Relaxed structures: Cs2Cd2SPo2

One point defect at a time was put into Cs2Cd2SPo2: Cd vacancy; S interstitial. The perfect cell has 28 atoms. In each cell the atoms and the lattice relaxed.

Cs2Cd2SPo2 (C2/m), relaxed in PBEsol:
{"group": "C2/m", "cell": {"a": 14.765, "b": 4.711, "c": 9.048, "beta": 122.18}, "sites": [["Cd", "4i", 0.1869, 0, 0.0697], ["Cs", "4i", 0.0546, 0.5, 0.304], ["Po", "4i", 0.1855, 0, 0.7372], ["S", "2a", 0, 0, 0]]}

A neutral Cd vacancy in Cs2Cd2SPo2 (C2/m), 28-atom cell, spin-polarized, relaxed in PBEsol:
27
Lattice="0 8.954 0 4.8267 4.477 -7.9036 -10.0033 4.477 -7.8469" pbc="T T T"
S -5.133 8.954 -15.695
S -5.149 13.431 -15.68
Cs -5.754 11.24 -13.298
Cs -5.754 15.622 -13.298
Cs -1.992 8.954 -10.421
Cs -2.038 13.431 -10.305
Po -5.867 8.954 -10.21
Po 1.386 6.719 -9.917
Po 1.386 11.189 -9.917
Po -6.001 13.431 -9.819
Cd -5.095 6.895 -8.384
Cd -5.095 11.013 -8.384
Cd 2.459 13.431 -8.351
Cd 2.508 8.954 -8.341
S -2.632 6.745 -7.91
S -2.632 11.163 -7.91
Cd -0.221 6.748 -7.415
Cd -0.221 11.16 -7.415
Cd -7.511 4.477 -7.209
Po 0.802 4.477 -5.86
Po -6.659 6.999 -5.932
Po -6.659 10.909 -5.932
Po 0.804 8.954 -5.802
Cs -3.366 4.477 -5.542
Cs -3.177 8.954 -5.422
Cs 0.766 2.302 -2.289
Cs 0.766 6.652 -2.289

A neutral Cd vacancy in Cs2Cd2SPo2 (C2/m), 28-atom cell, spin-polarized, relaxed in r2SCAN:
27
Lattice="0 9.1609 0 4.8763 4.5805 -7.9892 -10.1882 4.5805 -7.982" pbc="T T T"
S -5.273 9.161 -15.921
S -5.324 13.741 -15.926
Cs -5.911 11.511 -13.481
Cs -5.911 15.972 -13.481
Cs -2.016 9.161 -10.57
Cs -2.095 13.741 -10.451
Po -5.941 9.161 -10.339
Po 1.403 6.862 -10.007
Po 1.403 11.46 -10.007
Po -6.094 13.741 -9.928
Cd -5.184 7.056 -8.513
Cd 2.512 9.161 -8.464
Cd -5.184 11.266 -8.513
Cd 2.484 13.741 -8.44
S -2.702 6.904 -8.013
S -2.702 11.418 -8.013
Cd -0.274 6.904 -7.499
Cd -0.274 11.418 -7.499
Cd -7.685 4.58 -7.339
Po -6.792 7.113 -6.051
Po -6.792 11.209 -6.051
Po 0.759 4.58 -5.96
Po 0.766 9.161 -5.905
Cs -3.451 4.58 -5.615
Cs -3.278 9.161 -5.476
Cs 0.796 2.354 -2.34
Cs 0.796 6.807 -2.34

A neutral S interstitial in Cs2Cd2SPo2 (C2/m), 28-atom cell, relaxed in PBEsol:
29
Lattice="0 9.4572 0 4.744 4.7286 -7.7703 -10.0825 4.7286 -7.8712" pbc="T T T"
Cs -6.201 16.55 -13.531
Cs -5.915 11.822 -13.333
S -3.601 7.093 -11.611
Cs -1.929 9.426 -9.967
Cs -1.929 14.217 -9.967
Po 1.342 7.093 -9.791
Po -6.053 9.433 -9.837
Po -6.053 14.21 -9.837
Po 1.333 11.822 -9.717
Cd -4.86 11.822 -8.829
Cd -4.975 7.093 -8.407
Cd 2.305 9.429 -8.293
Cd 2.305 14.214 -8.293
S -2.677 7.093 -7.52
S -2.796 11.822 -7.527
Cd -7.674 4.735 -7.336
Cd -7.674 9.451 -7.336
Cd -0.223 7.093 -7.242
Cd -0.3 11.822 -7.231
Po -6.697 7.093 -5.876
Po 0.69 4.728 -5.77
Po 0.69 9.458 -5.77
Po -6.783 11.822 -5.81
Cs -3.399 4.765 -5.274
Cs -3.399 9.421 -5.274
Cs 0.647 2.364 -2.456
Cs 0.669 7.093 -2.374
S 0.007 4.666 -0.126
S 0.007 9.52 -0.126

A neutral S interstitial in Cs2Cd2SPo2 (C2/m), 28-atom cell, relaxed in r2SCAN:
29
Lattice="0 9.5863 0 4.8525 4.7932 -7.9356 -10.2449 4.7932 -7.9971" pbc="T T T"
Cs -6.278 16.776 -13.696
Cs -6.012 11.983 -13.532
S -3.518 7.19 -11.916
Cs -1.921 9.574 -10.201
Cs -1.921 14.392 -10.201
Po -6.138 9.578 -9.952
Po -6.138 14.388 -9.952
Po 1.391 7.19 -9.938
Po 1.413 11.983 -9.88
Cd -4.886 11.983 -8.975
Cd -5.062 7.19 -8.526
Cd 2.379 9.554 -8.445
Cd 2.379 14.412 -8.445
S -2.718 7.19 -7.711
S -2.784 11.983 -7.71
Cd -7.829 4.82 -7.461
Cd -7.829 9.56 -7.461
Cd -0.248 7.19 -7.386
Cd -0.271 11.983 -7.385
Po -6.827 7.19 -5.988
Po -6.89 11.983 -6
Po 0.704 4.799 -5.917
Po 0.704 9.58 -5.917
Cs -3.442 4.823 -5.387
Cs -3.442 9.556 -5.387
Cs 0.649 2.397 -2.49
Cs 0.675 7.19 -2.412
S -0.012 0.055 -0.089
S -0.012 4.739 -0.089
